Relaxed structures from a DFT study of these cases:
- an inhibitor layer of butyltrihydroxysilane (bound by Si(nBu)(OH)3 → SiC4H11O3* + ½ H2) on bare Ru(0001)
- a full inhibitor layer of butyltrihydroxysilane (bound by Si(nBu)(OH)3 → SiC4H11O3* + ½ H2) on bare Ru(0001)

They can include metastable forms and reference structures, such as a clean host or a free molecule. Learned potentials proposed many of the starting structures, and made any amorphous part.

A slab (C28H77O21Ru100Si7), relaxed in r2SCAN+rVV10 with the first 50 atoms held:
233
Lattice="13.485 0 0 -6.7425 11.6784 0 0 0 27.5" pbc="T T F"
Ru 0 1.557 6
Ru 2.697 1.557 6
Ru 5.394 1.557 6
Ru 8.091 1.557 6
Ru 10.788 1.557 6
Ru -1.349 3.893 6
Ru 1.348 3.893 6
Ru 4.045 3.893 6
Ru 6.742 3.893 6
Ru 9.439 3.893 6
Ru -2.697 6.229 6
Ru 0 6.229 6
Ru 2.697 6.229 6
Ru 5.394 6.229 6
Ru 8.091 6.229 6
Ru -4.046 8.564 6
Ru -1.349 8.564 6
Ru 1.348 8.564 6
Ru 4.045 8.564 6
Ru 6.742 8.564 6
Ru -5.394 10.9 6
Ru -2.697 10.9 6
Ru 0 10.9 6
Ru 2.697 10.9 6
Ru 5.394 10.9 6
Ru 1.348 0.779 8.126
Ru 4.045 0.779 8.126
Ru 6.742 0.779 8.126
Ru 9.439 0.779 8.126
Ru 12.136 0.779 8.126
Ru 0 3.114 8.126
Ru 2.697 3.114 8.126
Ru 5.394 3.114 8.126
Ru 8.091 3.114 8.126
Ru 10.788 3.114 8.126
Ru -1.349 5.45 8.126
Ru 1.348 5.45 8.126
Ru 4.045 5.45 8.126
Ru 6.742 5.45 8.126
Ru 9.439 5.45 8.126
Ru -2.697 7.786 8.126
Ru 0 7.786 8.126
Ru 2.697 7.786 8.126
Ru 5.394 7.786 8.126
Ru 8.091 7.786 8.126
Ru -4.046 10.121 8.126
Ru -1.349 10.121 8.126
Ru 1.348 10.121 8.126
Ru 4.045 10.121 8.126
Ru 6.742 10.121 8.126
Ru 2.691 1.553 10.235
Ru 10.789 1.561 10.247
Ru 4.043 3.892 10.231
Ru 5.396 6.232 10.233
Ru 0.005 1.554 10.253
Ru 5.393 1.559 10.26
Ru 8.084 1.561 10.265
Ru -1.343 3.893 10.265
Ru 1.35 3.879 10.26
Ru 6.743 3.891 10.26
Ru 9.442 3.896 10.267
Ru -2.692 6.218 10.261
Ru -0.003 6.22 10.268
Ru 2.697 6.232 10.252
Ru 8.092 6.236 10.262
Ru -4.046 8.566 10.263
Ru -1.334 8.566 10.269
Ru 1.354 8.56 10.266
Ru 4.05 8.57 10.261
Ru 6.749 8.568 10.257
Ru -5.385 10.902 10.254
Ru -2.688 10.894 10.266
Ru 0.002 10.906 10.263
Ru 2.703 10.899 10.257
Ru 5.395 10.901 10.257
Ru 4.025 5.427 12.239
Ru 1.339 0.799 12.271
Ru 4.018 0.78 12.295
Ru 6.725 0.792 12.31
Ru 9.434 0.786 12.285
Ru 12.166 0.783 12.258
Ru 0.024 3.071 12.338
Ru 2.689 3.102 12.262
Ru 5.344 3.133 12.292
Ru 8.096 3.123 12.299
Ru 10.8 3.093 12.299
Ru -1.352 5.44 12.316
Ru 1.387 5.408 12.292
Ru 6.71 5.445 12.285
Ru 9.426 5.469 12.305
Ru -2.677 7.773 12.275
Ru 0.031 7.755 12.317
Ru 2.727 7.772 12.3
Ru 5.395 7.765 12.289
Ru 8.079 7.807 12.302
Ru -4.025 10.137 12.314
Ru -1.314 10.118 12.311
Ru 1.358 10.118 12.281
Ru 4.051 10.143 12.305
Ru 6.749 10.165 12.307
O 10.771 3.021 14.444
O 5.13 3.267 14.432
O -2.604 7.725 14.423
O 2.911 7.691 14.399
O -1.152 10.043 14.416
O 1.353 10.165 14.433
O 4.047 10.282 14.426
O 4.06 0.788 14.531
O 9.361 0.792 14.525
H 5.854 4.481 14.548
H 2.586 4.883 14.516
O 6.558 5.249 14.468
O -1.425 5.469 14.483
O 5.384 7.734 14.506
O 8.032 7.953 14.454
O -3.829 9.938 14.535
O 6.541 10.133 14.518
O 6.603 1.022 14.641
H 9.354 3.137 14.596
O -0.105 3.183 14.633
O 8.31 3.245 14.576
O 9.175 5.688 14.591
H 8.895 6.66 14.638
O 0.239 7.393 14.644
H -4.519 9.203 14.592
H 0.351 10.194 14.648
H 5.555 10.382 14.58
H 10.105 1.412 14.714
O 1.709 5.279 14.69
H -0.391 6.601 14.674
H -2.219 6.835 14.675
H 4.38 7.846 14.664
H 3.135 0.885 14.788
H 7.42 1.549 14.756
H 0.653 3.782 14.779
Si -2.385 9.251 15.042
Si 2.7 10.88 15.048
Si 5.221 1.821 15.114
Si -1.537 3.954 15.062
Si 7.953 4.747 15.149
Si 1.742 6.918 15.144
Si 6.676 8.568 15.074
C -1.738 3.976 16.918
H 5.614 4.518 16.907
C 6.864 8.72 16.921
C -2.398 9.147 16.898
C 2.648 10.79 16.901
C 4.981 2.011 16.951
H 10.13 2.538 17.024
H 4.342 2.899 17.04
C 7.765 4.752 17.001
C 1.983 6.952 16.987
H -3.924 7.603 17.002
H 7.694 9.435 17.033
H 5.225 10.098 17.016
H 0.521 10.381 17.047
H 3.058 9.807 17.148
H 3.444 0.508 17.189
H -2.334 4.863 17.17
H 2.692 6.139 17.197
H 6.114 6.145 17.205
H -2.974 10.01 17.245
H 2.509 7.87 17.267
H -1.383 9.297 17.28
H 3.36 11.508 17.323
H 11.707 1.854 17.361
H 5.928 2.291 17.429
H 8.037 3.757 17.379
H -0.762 4.13 17.394
H 8.496 5.438 17.442
H 0.06 6.039 17.423
H -2.311 7.042 17.388
H 7.208 7.792 17.384
C 11.083 2.741 17.531
C 6.344 5.108 17.466
C -3 7.885 17.521
H 7.71 0.303 17.589
H 4.841 8.504 17.63
C 5.623 9.276 17.617
C 1.292 10.933 17.598
C 4.328 0.872 17.728
H 5.014 0.023 17.79
C 0.739 6.779 17.86
H 0.173 7.719 17.878
H 3.99 4.494 18.838
H 3.221 2.15 19.048
C 10.822 2.907 19.025
C 6.114 4.897 18.957
C -3.291 8.088 19.005
H 1.607 9.349 19.004
C 5.851 9.788 19.037
C 1.354 10.416 19.034
H 6.595 10.594 19.003
C 3.899 1.292 19.13
H 4.379 6.191 19.088
H -4.02 8.901 19.106
H 9.154 1.536 19.157
H 10.217 3.809 19.173
H 6.382 3.866 19.222
H 1.604 5.395 19.248
C 1.078 6.356 19.285
H 8.741 6.504 19.279
H -0.771 10.109 19.33
C 4.672 5.173 19.356
H 4.921 10.243 19.398
H -4.411 11.495 19.372
H 10.714 0.806 19.54
H -1.711 3.089 19.538
H 6.789 5.541 19.53
H -2.379 8.444 19.497
C 10.116 1.715 19.647
H -3.087 6.025 19.632
H 2.183 10.905 19.554
H 4.775 1.653 19.683
C -3.802 6.845 19.714
H 1.791 7.07 19.714
H 7.239 8.255 19.702
H -0.862 5.526 19.761
C 0.066 10.615 19.817
C 3.217 0.174 19.905
H -0.19 11.676 19.889
C 6.3 8.715 20.017
H -2.857 10.999 20.037
H 5.552 7.921 20.097
C -0.147 6.239 20.179
H -0.657 7.2 20.272
H 4.511 5.049 20.429
H 9.924 1.864 20.712
H -3.979 7.03 20.775
H 0.147 10.222 20.833
H 2.898 0.505 20.895
H 6.456 9.127 21.016
H 0.114 5.9 21.183
